Relaxed crystal structures

CrNb3Se10 (Cm), relaxed in r2SCAN+rVV10:
{"group": "Cm", "cell": {"a": 21.029, "b": 7.053, "c": 9.342, "beta": 115.12}, "sites": [["Cr", "2a", 0, 0, 0], ["Cr", "2a", 0.4977, 0, 0.0025], ["Nb", "2a", 0.2367, 0, 0.7096], ["Nb", "2a", 0.737, 0, 0.7022], ["Nb", "4b", 0.0955, 0.268, 0.8648], ["Nb", "4b", 0.3721, 0.2651, 0.1575], ["Se", "2a", 0.099, 0, 0.6674], ["Se", "2a", 0.1305, 0, 0.0791], ["Se", "2a", 0.3079, 0, 0.2594], ["Se", "2a", 0.3707, 0, 0.9522], ["Se", "2a", 0.4295, 0, 0.3846], ["Se", "2a", 0.5993, 0, 0.6557], ["Se", "2a", 0.6322, 0, 0.0963], ["Se", "2a", 0.8081, 0, 0.2742], ["Se", "2a", 0.8714, 0, 0.9412], ["Se", "2a", 0.9307, 0, 0.401], ["Se", "4b", 0.0094, 0.2466, 0.198], ["Se", "4b", 0.1779, 0.2469, 0.4705], ["Se", "4b", 0.2372, 0.255, 0.9174], ["Se", "4b", 0.3001, 0.2468, 0.5952], ["Se", "4b", 0.4691, 0.2482, 0.78]]}

Nb3WSe8 (P63/mmc), relaxed in r2SCAN+rVV10:
{"group": "P6_3/mmc", "cell": {"a": 6.855, "c": 12.727}, "sites": [["W", "2b", 0, 0, 0.25], ["Nb", "6h", 0.5083, 0.0166, 0.25], ["Se", "12k", 0.1649, 0.3298, 0.1222], ["Se", "4f", "1/3", "2/3", 0.612]]}

NbSeS (Pnma), relaxed in r2SCAN+rVV10:
{"group": "Pnma", "cell": {"a": 12.616, "b": 3.41, "c": 5.892}, "sites": [["Nb", "4c", 0.2509, 0.25, 0.2597], ["S", "4c", 0.1299, 0.25, 0.592], ["Se", "4c", 0.3855, 0.25, 0.5951]]}

NbSeS (P-3m1), no spin, relaxed in r2SCAN+rVV10:
{"group": "P-3m1", "cell": {"a": 3.402, "c": 12.427}, "sites": [["Nb", "2c", 0, 0, 0.2351], ["Se", "2d", "1/3", "2/3", 0.3728], ["S", "2d", "1/3", "2/3", 0.1145]]}
